Relaxed structures from a DFT study of gaseous Ti(NH2)3; name: triamidotitanium

They can include metastable forms and fragments. An ion may have rearranged or come apart. Learned potentials proposed many of the starting structures.

The neutral form of Ti(NH2)3 (6 H, 3 N and 1 Ti atoms, doublet), relaxed in ωB97X-D3(BJ):
10
pbc="F F F"
Ti 0 0 0
N -1.195 -0.688 1.329
H -1.155 -0.491 2.321
H -1.975 -1.311 1.16
N -0.233 -0.481 -1.839
H 0.344 -0.172 -2.611
H -0.956 -1.088 -2.206
N 1.429 1.169 0.51
H 1.633 1.48 1.451
H 2.108 1.583 -0.115

The cation of Ti(NH2)3 (6 H, 3 N and 1 Ti atoms, charge +1, singlet), relaxed in ωB97X-D3(BJ):
10
pbc="F F F"
Ti 0.011 0.012 0.009
N -1.481 0.748 0.775
H -2.032 1.505 0.379
H -1.887 0.461 1.661
N 0.605 0.625 -1.612
H 0.177 1.375 -2.148
H 1.412 0.267 -2.115
N 0.88 -1.369 0.84
H 0.612 -1.781 1.73
H 1.703 -1.845 0.481

The anion of Ti(NH2)3 (6 H, 3 N and 1 Ti atoms, charge -1, singlet), relaxed in ωB97X-D3(BJ):
10
pbc="F F F"
Ti 0.003 0.003 0.001
N -1.421 -0.383 1.343
H -2.299 0.117 1.411
H -1.518 -1.262 1.837
N -0.051 -0.593 -1.902
H -0.59 -0.14 -2.63
H 0.198 -1.521 -2.223
N 1.581 1.053 0.602
H 1.727 1.416 1.533
H 2.371 1.31 0.027
